Relaxed crystal structures

Cu2GaAlTe4 (I-42m), relaxed in HSE06:
{"group": "I-42m", "cell": {"a": 6.016, "c": 12.197}, "sites": [["Cu", "4d", 0, 0.5, 0.25], ["Al", "2a", 0, 0, 0], ["Ga", "2b", 0, 0, 0.5], ["Te", "8i", 0.2507, 0.2507, 0.3706]]}
